Relaxed structures from a DFT study of Ge on In's site in free-standing monolayer InSe

They can include metastable forms and reference structures, such as a clean host or a free molecule. Learned potentials proposed many of the starting structures, and made any amorphous part.

A slab (GeIn71Se72, charge -1), relaxed in r2SCAN+rVV10:
144
Lattice="24.0428 0 0 -12.0214 20.8217 0 0 0 21" pbc="T T F"
Se -9.907 19.624 7.458
Se 9.902 19.623 7.457
Se -7.965 16.14 7.637
Se 7.96 16.139 7.638
Se 12.019 16.178 7.619
Se 7.999 9.233 7.743
Se 12.018 9.237 7.727
Se 16.038 9.234 7.739
Se -5.989 12.686 7.718
Se 5.984 12.685 7.722
Se 10.003 12.7 7.684
Se 14.034 12.7 7.682
Se -3.985 16.177 7.709
Se -0.002 16.182 7.737
Se 3.98 16.176 7.711
Se -5.987 19.67 7.709
Se -2.001 19.668 7.744
Se 1.995 19.668 7.744
Se 5.982 19.669 7.708
Se 7.996 2.32 7.764
Se 12.018 2.314 7.761
Se 16.041 2.32 7.761
Se 3.95 2.352 7.822
Se 20.087 2.352 7.819
Se 5.991 5.771 7.78
Se 10.007 5.777 7.758
Se 14.028 5.777 7.756
Se 18.046 5.771 7.775
Se -3.985 9.206 7.773
Se -0.002 9.199 7.803
Se 3.98 9.205 7.777
Se -1.996 12.691 7.75
Se 1.991 12.691 7.752
Se -1.971 5.682 7.892
Se 1.966 5.682 7.895
Se -0.002 2.081 7.989
In -9.988 17.39 8.819
In 9.983 17.39 8.819
In 12.019 13.888 8.922
In -6.013 17.339 8.95
In -8.072 20.776 8.924
In 8.067 20.776 8.922
In 10.005 3.463 9.034
In 14.032 3.464 9.032
In 7.998 6.929 9.036
In 12.018 6.934 9.02
In 16.038 6.929 9.032
In -5.996 10.385 9.014
In 5.99 10.385 9.019
In 10.011 10.407 8.99
In 14.026 10.407 8.988
In -8.006 13.867 8.96
In -4.005 13.87 8.997
In -0.003 13.87 9.019
In 4 13.87 9
In 8.001 13.867 8.963
In -2.006 17.347 9.005
In 2.001 17.347 9.005
In 6.008 17.34 8.95
In -4.016 20.816 9.02
In -0.003 20.817 9.029
In 4.011 20.816 9.018
In 5.985 3.457 9.062
In 18.052 3.457 9.057
In -0.003 6.906 9.139
In 3.981 6.896 9.078
In 20.056 6.896 9.074
In -1.999 10.386 9.05
In 1.994 10.386 9.053
In 12.019 20.315 9.091
In -1.926 3.356 9.219
In 1.92 3.356 9.222
In -10.063 17.444 11.604
In 10.058 17.444 11.604
In 3.931 0.022 11.719
In 20.106 0.022 11.717
In -8.036 13.923 11.744
In 8.03 13.923 11.747
In 12.019 13.905 11.703
In -6.042 17.359 11.735
In 6.037 17.36 11.735
In 7.982 0.005 11.803
In 12.019 -0.001 11.813
In 16.056 0.005 11.801
Ge -0.004 0.237 11.822
In 5.986 3.472 11.843
In 10.007 3.467 11.819
In 14.03 3.467 11.817
In 18.05 3.473 11.839
In 8.006 6.942 11.82
In 12.018 6.943 11.804
In 16.031 6.942 11.816
In -6.021 10.434 11.798
In -2.009 10.425 11.835
In 2.004 10.425 11.838
In 6.015 10.434 11.802
In 10.017 10.426 11.774
In 14.02 10.426 11.772
In -4.021 13.899 11.782
In -0.003 13.894 11.803
In 4.016 13.899 11.784
In -2.016 17.359 11.79
In 2.011 17.359 11.79
In -4.012 6.96 11.855
In -0.003 6.959 11.922
In 4.006 6.96 11.859
In -1.906 3.468 12.023
In 1.9 3.467 12.025
Se 12.019 16.245 12.906
Se -10.168 19.73 12.931
Se 10.161 19.729 12.932
Se -6.043 12.763 13.045
Se 6.037 12.763 13.049
Se 10.032 12.754 13.017
Se 14.006 12.754 13.015
Se -4.04 16.217 13.043
Se 4.034 16.218 13.044
Se -8.082 16.252 12.973
Se 8.076 16.252 12.974
Se -6.083 19.668 13.012
Se 6.078 19.669 13.011
Se 4.016 2.273 13.11
Se 8.01 2.309 13.097
Se 12.019 2.313 13.088
Se 16.028 2.309 13.094
Se 20.021 2.274 13.107
Se 6.02 5.791 13.12
Se 10.02 5.788 13.087
Se 14.018 5.788 13.084
Se 18.017 5.792 13.115
Se -4.033 9.296 13.104
Se -0.004 9.311 13.142
Se 4.026 9.296 13.108
Se 8.024 9.273 13.07
Se 12.019 9.27 13.056
Se 16.014 9.273 13.067
Se -2.019 12.759 13.078
Se 2.013 12.759 13.08
Se -0.003 16.214 13.066
Se -2.023 19.667 13.073
Se 2.018 19.667 13.072
Se -2.04 5.855 13.187
Se 2.032 5.855 13.189
Se -0.004 2.55 13.543

A slab (GeIn71Se72, charge -2, net moment 1 μB), relaxed in r2SCAN+rVV10:
144
Lattice="24.0428 0 0 -12.0214 20.8217 0 0 0 21" pbc="T T F"
Se 9.912 19.63 7.445
Se -9.906 19.632 7.462
Se -7.951 16.143 7.633
Se 7.962 16.143 7.632
Se 12.026 16.185 7.617
Se 8.004 9.238 7.748
Se 12.025 9.243 7.732
Se 16.047 9.239 7.746
Se -5.98 12.69 7.722
Se 5.99 12.69 7.724
Se 10.01 12.705 7.682
Se 14.042 12.706 7.683
Se -3.976 16.183 7.714
Se 0.005 16.189 7.742
Se 3.986 16.183 7.711
Se -5.982 19.679 7.718
Se 5.99 19.68 7.714
Se 8 2.327 7.77
Se 12.024 2.322 7.768
Se 16.048 2.327 7.766
Se 3.953 2.358 7.835
Se 20.095 2.361 7.827
Se 5.996 5.776 7.789
Se 10.014 5.783 7.765
Se 14.036 5.783 7.764
Se 18.054 5.778 7.784
Se -3.976 9.209 7.782
Se 0.005 9.202 7.812
Se 3.986 9.208 7.785
Se -1.987 12.696 7.758
Se 1.998 12.696 7.758
Se -1.994 19.676 7.752
Se 2.003 19.676 7.751
Se -1.963 5.685 7.904
Se 1.971 5.682 7.908
Se 0.002 2.074 8
In -9.976 17.391 8.814
In 9.986 17.396 8.81
In 12.026 13.893 8.92
In 6.015 17.346 8.949
In -8.07 20.781 8.933
In 8.082 20.781 8.922
In 8.013 0.003 9.028
In 12.026 0.004 9.038
In 16.039 0.004 9.025
In 10.011 3.47 9.042
In 14.038 3.47 9.04
In 8.005 6.935 9.044
In 12.025 6.941 9.028
In 16.045 6.935 9.041
In -5.988 10.391 9.022
In 5.997 10.391 9.024
In 10.018 10.413 8.994
In 14.033 10.413 8.993
In -7.998 13.872 8.961
In -3.997 13.876 9.003
In 0.005 13.877 9.026
In 4.007 13.877 9.003
In 8.009 13.873 8.962
In -6.005 17.345 8.953
In -1.998 17.353 9.012
In 2.009 17.353 9.011
In 5.991 3.463 9.071
In 18.057 3.464 9.065
In -3.979 6.901 9.084
In 3.986 6.9 9.088
In -1.991 10.391 9.06
In 2.001 10.392 9.061
In 12.019 20.303 9.101
In -1.917 3.358 9.228
In 1.92 3.356 9.235
In 0.005 6.911 9.151
In -10.053 17.449 11.6
In 10.075 17.468 11.597
In 3.941 0.023 11.731
In 20.123 0.03 11.72
In -8.028 13.927 11.748
In 8.043 13.934 11.749
In 12.026 13.909 11.704
In -6.033 17.365 11.741
In 6.047 17.368 11.737
In 7.992 0.011 11.814
In 12.029 0.005 11.827
In 16.066 0.013 11.811
Ge 0.026 0.246 11.832
In 10.014 3.474 11.831
In 14.036 3.474 11.829
In 18.055 3.481 11.85
In 8.013 6.95 11.833
In 12.025 6.951 11.815
In 16.038 6.951 11.829
In -6.014 10.439 11.809
In -2.001 10.432 11.849
In 2.012 10.433 11.85
In 6.025 10.442 11.811
In 10.024 10.434 11.782
In 14.028 10.434 11.781
In -4.014 13.906 11.792
In 0.006 13.901 11.814
In 4.025 13.908 11.792
In -2.007 17.367 11.8
In 2.021 17.367 11.799
In 5.992 3.478 11.856
In -4.006 6.967 11.868
In 0.004 6.967 11.937
In 4.015 6.967 11.872
In -1.904 3.477 12.035
In 1.904 3.478 12.041
Se 12.026 16.254 12.9
Se -10.153 19.724 12.946
Se 10.183 19.749 12.938
Se 10.04 12.764 13.023
Se 14.013 12.764 13.022
Se -8.076 16.258 12.975
Se 8.096 16.269 12.969
Se -6.073 19.672 13.022
Se 6.094 19.677 13.014
Se 4.018 2.277 13.119
Se 8.016 2.314 13.11
Se 12.026 2.32 13.101
Se 16.035 2.316 13.106
Se 20.026 2.279 13.114
Se 6.026 5.797 13.134
Se 10.026 5.795 13.099
Se 14.025 5.796 13.097
Se 18.024 5.798 13.129
Se -4.026 9.302 13.117
Se 4.036 9.304 13.119
Se 8.032 9.282 13.082
Se 12.026 9.279 13.065
Se 16.02 9.282 13.079
Se -6.037 12.77 13.054
Se -2.011 12.766 13.09
Se 2.024 12.768 13.091
Se 6.05 12.775 13.054
Se -4.032 16.225 13.053
Se 0.007 16.221 13.077
Se 4.047 16.227 13.052
Se -2.014 19.674 13.086
Se 2.031 19.674 13.084
Se -2.034 5.862 13.201
Se 2.041 5.863 13.204
Se 0.005 9.318 13.156
Se -0.004 2.546 13.555

A slab (GeIn71Se72, charge -2, net moment 1 μB), relaxed in r2SCAN+rVV10:
144
Lattice="24.0428 0 0 -12.0214 20.8217 0 0 0 21" pbc="T T F"
Se -9.907 19.629 7.443
Se 9.903 19.628 7.443
Se -7.958 16.139 7.623
Se 7.954 16.139 7.625
Se 12.019 16.184 7.608
Se 7.999 9.235 7.739
Se 12.019 9.24 7.723
Se 16.04 9.235 7.739
Se -5.988 12.686 7.716
Se -1.994 12.69 7.75
Se 5.984 12.686 7.717
Se 10.004 12.704 7.676
Se 14.035 12.704 7.675
Se -3.983 16.179 7.704
Se -0.002 16.184 7.734
Se 3.979 16.179 7.705
Se -5.987 19.676 7.707
Se -2.001 19.672 7.743
Se 1.997 19.672 7.743
Se 5.983 19.675 7.708
Se 7.995 2.323 7.76
Se 12.02 2.318 7.759
Se 16.044 2.323 7.76
Se 3.948 2.356 7.823
Se 20.091 2.356 7.824
Se 5.99 5.773 7.779
Se 10.008 5.78 7.756
Se 14.031 5.78 7.756
Se 18.049 5.773 7.779
Se -3.983 9.202 7.776
Se -0.002 9.196 7.805
Se 3.979 9.203 7.777
Se 1.991 12.69 7.751
Se -1.968 5.675 7.902
Se 1.965 5.675 7.902
Se -0.001 2.067 7.992
In -9.981 17.392 8.803
In 9.978 17.392 8.803
In 12.019 13.894 8.912
In -6.012 17.342 8.942
In 6.008 17.341 8.944
In -8.076 20.778 8.919
In 8.073 20.777 8.92
In 8.007 -0.001 9.018
In 12.019 0 9.029
In 16.032 -0.001 9.019
In 10.006 3.466 9.032
In 14.033 3.466 9.032
In 7.999 6.932 9.034
In 12.02 6.938 9.018
In 16.04 6.932 9.034
In -5.994 10.386 9.015
In 5.99 10.386 9.016
In 10.012 10.411 8.985
In 14.027 10.411 8.985
In -8.005 13.87 8.954
In -4.004 13.872 8.995
In -0.002 13.872 9.018
In 4 13.872 8.995
In 8.001 13.87 8.955
In -2.005 17.349 9.002
In 2.001 17.349 9.003
In 5.986 3.46 9.061
In 18.053 3.459 9.061
In -0.002 6.905 9.145
In 3.98 6.894 9.08
In 20.059 6.894 9.08
In -1.998 10.386 9.053
In 1.994 10.386 9.053
In 12.02 20.294 9.093
In -1.918 3.347 9.228
In 1.915 3.348 9.227
In -10.069 17.463 11.589
In 10.065 17.462 11.59
In 3.929 0.025 11.718
In 20.11 0.025 11.718
In -8.038 13.931 11.741
In 8.034 13.931 11.742
In 12.02 13.911 11.697
In -6.043 17.364 11.73
In 6.039 17.364 11.731
In 7.982 0.008 11.805
In 12.019 0.001 11.817
In 16.057 0.008 11.805
Ge -0.003 0.252 11.818
In 5.988 3.477 11.846
In 10.009 3.471 11.821
In 14.031 3.471 11.821
In 18.051 3.477 11.846
In 8.007 6.947 11.823
In 12.02 6.948 11.806
In 16.032 6.947 11.822
In -6.021 10.437 11.802
In -2.008 10.427 11.842
In 2.004 10.427 11.842
In 6.017 10.437 11.803
In 10.018 10.433 11.773
In 14.021 10.433 11.773
In -4.021 13.903 11.783
In -0.002 13.896 11.806
In 4.017 13.903 11.784
In -2.016 17.363 11.79
In 2.012 17.363 11.791
In -4.011 6.961 11.863
In -0.002 6.962 11.931
In 4.008 6.961 11.863
In -1.903 3.465 12.034
In 1.9 3.465 12.034
Se 12.02 16.255 12.893
Se -10.175 19.744 12.933
Se 10.17 19.743 12.934
Se -6.046 12.77 13.045
Se 6.042 12.769 13.046
Se 10.034 12.763 13.014
Se 14.006 12.763 13.013
Se -4.042 16.222 13.043
Se 4.038 16.222 13.044
Se -8.091 16.265 12.963
Se 8.086 16.264 12.964
Se -6.086 19.671 13.01
Se 6.081 19.672 13.011
Se 4.018 2.274 13.113
Se 8.011 2.312 13.099
Se 12.02 2.316 13.091
Se 16.029 2.312 13.099
Se 20.021 2.274 13.113
Se 6.021 5.794 13.124
Se 10.02 5.792 13.089
Se 14.019 5.792 13.089
Se 18.018 5.794 13.124
Se -4.033 9.298 13.11
Se -0.002 9.312 13.149
Se 4.028 9.298 13.11
Se 8.026 9.279 13.072
Se 12.02 9.277 13.056
Se 16.013 9.279 13.072
Se -2.02 12.762 13.082
Se 2.015 12.762 13.082
Se -0.002 16.217 13.067
Se -2.024 19.67 13.075
Se 2.02 19.67 13.076
Se -2.038 5.854 13.196
Se 2.034 5.854 13.195
Se -0.001 2.537 13.557

A slab (GeIn71Se72, charge +1), relaxed in HSE06:
144
Lattice="24.2335 0 0 -12.1167 20.9868 0 0 0 21" pbc="T T F"
Se 4.064 2.346 7.805
Se 20.17 2.346 7.807
Se -2.023 5.847 7.839
Se 2.022 5.846 7.839
Se -8.065 16.312 7.839
Se 8.066 16.312 7.838
Se 12.118 16.295 7.806
Se -6.042 19.815 7.837
Se 6.043 19.816 7.839
Se -0.002 2.332 7.905
Se 8.088 2.331 7.874
Se 12.117 2.331 7.881
Se 16.146 2.332 7.875
Se 6.063 5.839 7.874
Se 10.1 5.831 7.882
Se 14.135 5.831 7.883
Se 18.171 5.84 7.874
Se -4.04 9.331 7.881
Se 0 9.333 7.87
Se 4.04 9.33 7.88
Se 8.077 9.328 7.881
Se 12.118 9.326 7.883
Se 16.157 9.328 7.882
Se -6.056 12.822 7.881
Se -2.019 12.826 7.878
Se 2.018 12.825 7.877
Se 6.056 12.822 7.88
Se 10.093 12.817 7.875
Se 14.143 12.817 7.874
Se -4.035 16.32 7.87
Se -0.001 16.322 7.877
Se 4.034 16.32 7.87
Se -10.098 19.82 7.905
Se -2.016 19.821 7.88
Se 2.015 19.821 7.88
Se 10.097 19.821 7.918
In 0.004 0.002 9.069
In 4.087 0.03 9.065
In 8.083 -0.001 9.124
In 12.116 0.003 9.138
In 16.15 -0.001 9.123
In 20.143 0.034 9.073
In 2.07 3.523 9.065
In 6.072 3.506 9.11
In 10.104 3.502 9.136
In 14.13 3.502 9.136
In 18.162 3.507 9.112
In 22.162 3.525 9.07
In -4.041 7.001 9.125
In -0.001 7.001 9.107
In 4.041 7.001 9.124
In 8.085 7 9.136
In 12.117 6.996 9.14
In 16.15 7 9.137
In -6.06 10.492 9.14
In -2.019 10.497 9.133
In 2.019 10.496 9.132
In 6.061 10.491 9.138
In 10.098 10.486 9.136
In 14.137 10.486 9.137
In -8.074 13.987 9.124
In -4.036 13.99 9.133
In 0 13.991 9.134
In 4.036 13.989 9.131
In 8.075 13.987 9.123
In 12.119 13.976 9.111
In 10.101 17.427 9.072
In 14.134 17.431 9.069
In -6.054 17.486 9.106
In -2.017 17.487 9.131
In 2.016 17.487 9.131
In 6.054 17.487 9.105
Ge -0.001 0 11.788
In 8.065 0.001 11.927
In 12.117 0.002 11.938
In 16.168 0 11.926
In 4.066 0.061 11.852
In 20.167 0.059 11.859
In 2.085 3.49 11.852
In 6.073 3.506 11.915
In 10.103 3.5 11.936
In 14.132 3.499 11.936
In 18.162 3.506 11.916
In 22.15 3.489 11.856
In -4.033 6.984 11.928
In 0.001 6.986 11.905
In 4.033 6.984 11.927
In 8.082 7 11.936
In 12.117 6.996 11.941
In 16.152 6.999 11.937
In -6.059 10.493 11.94
In -2.017 10.492 11.932
In 2.018 10.492 11.931
In 6.06 10.493 11.938
In 10.096 10.489 11.936
In 14.138 10.489 11.936
In -8.085 14.002 11.927
In -4.039 13.994 11.932
In 0.001 13.992 11.934
In 4.04 13.993 11.93
In 8.084 14.002 11.926
In 12.117 13.976 11.916
In 10.134 17.435 11.858
In 14.097 17.437 11.856
In -6.066 17.494 11.904
In -2.021 17.489 11.931
In 2.022 17.489 11.93
In 6.068 17.494 11.904
Se 0.001 2.132 12.95
Se -10.269 19.922 12.948
Se 10.269 19.919 12.949
Se 4.041 2.333 13.179
Se 8.071 2.331 13.18
Se 12.117 2.331 13.195
Se 16.163 2.329 13.18
Se 20.193 2.333 13.182
Se -1.997 5.775 13.162
Se 1.998 5.775 13.161
Se 6.054 5.825 13.18
Se 10.095 5.829 13.193
Se 14.139 5.828 13.193
Se 18.18 5.824 13.181
Se -4.032 9.313 13.184
Se 0.001 9.305 13.176
Se 4.033 9.313 13.182
Se 8.077 9.328 13.194
Se 12.117 9.33 13.193
Se 16.157 9.328 13.195
Se -6.067 12.839 13.183
Se -2.021 12.824 13.187
Se 2.023 12.824 13.186
Se 6.068 12.838 13.182
Se 10.099 12.833 13.18
Se 14.134 12.833 13.181
Se -4.058 16.335 13.176
Se 0.001 16.327 13.186
Se 4.059 16.335 13.174
Se 12.117 16.321 13.182
Se -8.113 16.37 13.162
Se 8.111 16.368 13.164
Se -6.116 19.829 13.161
Se -2.034 19.823 13.182
Se 2.035 19.823 13.182
Se 6.114 19.827 13.165

A slab (GeIn71Se72, net moment 1 μB), relaxed in HSE06:
144
Lattice="24.2335 0 0 -12.1167 20.9868 0 0 0 21" pbc="T T F"
Se -8.058 16.301 7.83
Se 8.058 16.301 7.83
Se 12.117 16.306 7.807
Se -10.046 19.798 7.769
Se -6.042 19.819 7.849
Se 6.042 19.819 7.85
Se 10.046 19.798 7.769
Se 0 2.28 7.938
Se 4.033 2.346 7.868
Se 8.077 2.332 7.875
Se 12.117 2.331 7.878
Se 16.156 2.332 7.875
Se 20.2 2.346 7.868
Se -2.012 5.81 7.896
Se 2.012 5.81 7.896
Se 6.055 5.829 7.878
Se 10.096 5.827 7.876
Se 14.138 5.827 7.876
Se 18.178 5.829 7.878
Se -4.033 9.317 7.879
Se 0 9.316 7.883
Se 4.033 9.317 7.879
Se 8.074 9.321 7.87
Se 12.117 9.32 7.866
Se 16.16 9.321 7.87
Se -6.05 12.813 7.864
Se -2.016 12.817 7.872
Se 2.016 12.817 7.872
Se 6.05 12.813 7.864
Se 10.092 12.814 7.851
Se 14.142 12.814 7.851
Se -4.03 16.317 7.858
Se 0 16.32 7.869
Se 4.03 16.317 7.858
Se -2.016 19.822 7.873
Se 2.016 19.822 7.873
In -10.09 17.486 9.038
In 10.09 17.486 9.038
In 12.117 -0.001 9.131
In 6.057 3.497 9.128
In 10.097 3.496 9.13
In 14.137 3.496 9.13
In 18.177 3.497 9.128
In -4.033 6.987 9.137
In 0 6.989 9.146
In 4.033 6.987 9.137
In 8.076 6.993 9.129
In 12.117 6.992 9.126
In 16.157 6.993 9.129
In -6.054 10.486 9.125
In -2.018 10.489 9.132
In 2.018 10.489 9.132
In 6.054 10.486 9.126
In 10.096 10.488 9.116
In 14.137 10.488 9.116
In -8.073 13.983 9.106
In -4.037 13.987 9.118
In 0 13.989 9.124
In 4.037 13.987 9.118
In 8.073 13.983 9.106
In 12.117 13.987 9.088
In -6.056 17.483 9.097
In -2.019 17.487 9.121
In 2.019 17.487 9.121
In 6.056 17.483 9.097
In 12.117 20.849 9.105
In -8.079 20.979 9.073
In -4.038 20.985 9.124
In 4.038 20.985 9.124
In 8.079 20.979 9.073
In 2.013 3.478 9.154
In 22.22 3.478 9.154
In 10.128 17.497 11.834
In 14.105 17.497 11.834
In 4.014 0.021 11.871
In 8.061 0 11.924
In 12.117 -0.001 11.931
In 16.172 0 11.924
In 20.22 0.021 11.871
Ge 0 0.079 11.949
In 6.057 3.5 11.928
In 10.096 3.496 11.929
In 14.137 3.496 11.93
In 18.177 3.5 11.928
In -4.038 7 11.937
In 0 7.001 11.945
In 4.038 7 11.937
In 8.077 6.996 11.928
In 12.117 6.995 11.926
In 16.156 6.996 11.928
In -6.061 10.5 11.925
In -2.02 10.499 11.931
In 2.02 10.499 11.931
In 6.061 10.5 11.925
In 10.098 10.494 11.915
In 14.136 10.494 11.915
In -8.086 14.005 11.907
In -4.043 13.998 11.917
In 0 13.996 11.924
In 4.043 13.998 11.918
In 8.086 14.005 11.907
In 12.117 13.988 11.887
In -6.072 17.493 11.896
In -2.024 17.491 11.92
In 2.024 17.491 11.92
In 6.072 17.493 11.896
In -2.014 3.504 11.953
In 2.014 3.504 11.953
Se 12.117 16.331 13.124
Se -8.112 16.355 13.135
Se 8.112 16.355 13.136
Se -6.105 19.825 13.15
Se 6.105 19.825 13.15
Se -10.209 19.866 13.061
Se 10.209 19.866 13.061
Se 0 2.344 13.231
Se 4.039 2.319 13.178
Se 8.074 2.33 13.181
Se 12.117 2.331 13.184
Se 16.16 2.33 13.181
Se 20.194 2.319 13.178
Se -2.021 5.837 13.2
Se 2.021 5.837 13.2
Se 6.059 5.829 13.185
Se 10.097 5.829 13.181
Se 14.136 5.829 13.181
Se 18.174 5.829 13.185
Se -4.043 9.337 13.184
Se 0 9.338 13.19
Se 4.043 9.337 13.184
Se 8.081 9.332 13.176
Se 12.117 9.331 13.172
Se 16.153 9.332 13.176
Se -6.069 12.84 13.168
Se -2.024 12.836 13.177
Se 2.024 12.836 13.177
Se 6.069 12.84 13.168
Se 10.103 12.833 13.157
Se 14.13 12.833 13.157
Se -4.055 16.334 13.164
Se 0 16.33 13.174
Se 4.055 16.334 13.164
Se -2.031 19.822 13.175
Se 2.031 19.822 13.175

A slab (GeIn71Se72, net moment 1 μB), relaxed in HSE06:
144
Lattice="24.2335 0 0 -12.1167 20.9868 0 0 0 21" pbc="T T F"
Se 0 2.346 7.843
Se 4.044 2.335 7.844
Se 20.188 2.337 7.838
Se -2.022 5.839 7.85
Se 8.071 16.316 7.848
Se 12.118 16.316 7.84
Se -10.087 19.816 7.847
Se 6.048 19.819 7.848
Se 10.08 19.811 7.831
Se 8.079 2.331 7.862
Se 12.116 2.332 7.863
Se 16.152 2.332 7.859
Se 2.021 5.837 7.852
Se 6.058 5.832 7.862
Se 10.097 5.83 7.863
Se 14.135 5.83 7.862
Se 18.174 5.833 7.859
Se -4.04 9.33 7.861
Se 0 9.33 7.859
Se 4.04 9.329 7.862
Se 8.077 9.327 7.863
Se 12.116 9.327 7.862
Se 16.156 9.328 7.862
Se -6.058 12.824 7.862
Se -2.02 12.826 7.86
Se 2.019 12.825 7.86
Se 6.057 12.823 7.861
Se 10.095 12.823 7.86
Se 14.138 12.824 7.86
Se -8.072 16.318 7.852
Se -4.037 16.323 7.86
Se -0.001 16.323 7.86
Se 4.036 16.322 7.857
Se -6.052 19.819 7.853
Se -2.019 19.821 7.862
Se 2.016 19.821 7.861
In 4.041 0.001 9.091
In 8.078 -0.001 9.116
In 12.116 0 9.117
In 16.153 -0.001 9.113
In 20.191 0 9.08
In -2.021 3.501 9.086
In 2.02 3.5 9.089
In 6.058 3.498 9.11
In 10.097 3.498 9.116
In 14.135 3.498 9.115
In 18.174 3.498 9.106
In -4.039 6.998 9.114
In 0 6.996 9.108
In 4.038 6.997 9.115
In 8.078 6.996 9.116
In 12.116 6.996 9.116
In 16.155 6.996 9.115
In -6.058 10.494 9.117
In -2.02 10.494 9.114
In 2.019 10.494 9.114
In 6.058 10.494 9.117
In 10.097 10.493 9.115
In 14.136 10.493 9.115
In -8.076 13.991 9.115
In -4.039 13.991 9.114
In 0 13.991 9.114
In 4.038 13.991 9.113
In 8.076 13.99 9.114
In 12.116 13.991 9.107
In -10.096 17.487 9.089
In -6.059 17.489 9.109
In -2.019 17.489 9.115
In 2.019 17.489 9.113
In 6.057 17.489 9.105
In 10.095 17.487 9.081
In 12.107 20.984 9.128
In 4.038 0.012 11.888
In 8.073 -0.002 11.917
In 12.117 0 11.917
In 16.162 -0.001 11.914
In 20.198 0.015 11.876
In 2.029 3.49 11.886
In 6.059 3.498 11.91
In 10.097 3.498 11.915
In 14.136 3.498 11.914
In 18.173 3.499 11.906
In 22.203 3.492 11.882
In -4.035 6.993 11.914
In 0 6.99 11.907
In 4.034 6.992 11.916
In 8.077 6.996 11.915
In 12.116 6.996 11.916
In 16.155 6.996 11.914
In -6.058 10.494 11.916
In -2.019 10.493 11.913
In 2.019 10.493 11.913
In 6.058 10.495 11.917
In 10.097 10.493 11.914
In 14.136 10.493 11.914
In -8.078 13.997 11.915
In -4.039 13.992 11.914
In 0 13.992 11.913
In 4.04 13.993 11.912
In 8.08 13.998 11.914
In 12.117 13.99 11.907
In -6.063 17.492 11.909
In -2.02 17.489 11.914
In 2.022 17.49 11.912
In 6.065 17.493 11.904
In 10.112 17.485 11.878
In 14.126 17.483 11.885
Ge 0.006 0.002 11.985
Se -0.003 2.283 13.112
Se -10.138 19.843 13.116
Se 10.148 19.852 13.102
Se 4.035 2.33 13.161
Se 8.075 2.332 13.167
Se 12.117 2.332 13.169
Se 16.158 2.333 13.164
Se 20.197 2.33 13.156
Se -2.014 5.813 13.159
Se 2.012 5.813 13.161
Se 6.057 5.828 13.167
Se 10.097 5.83 13.169
Se 14.136 5.83 13.168
Se 18.176 5.828 13.164
Se -4.037 9.325 13.167
Se 0 9.321 13.164
Se 4.037 9.326 13.168
Se 8.078 9.328 13.169
Se 12.117 9.328 13.168
Se 16.155 9.328 13.168
Se -6.059 12.828 13.168
Se -2.019 12.825 13.166
Se 2.021 12.826 13.166
Se 6.06 12.83 13.167
Se 10.099 12.828 13.165
Se 14.134 12.827 13.165
Se -8.089 16.336 13.161
Se -4.044 16.326 13.164
Se 0.001 16.324 13.166
Se 4.046 16.328 13.162
Se 8.093 16.341 13.156
Se 12.116 16.327 13.157
Se -6.076 19.824 13.162
Se -2.021 19.821 13.168
Se 2.024 19.821 13.167
Se 6.081 19.826 13.156
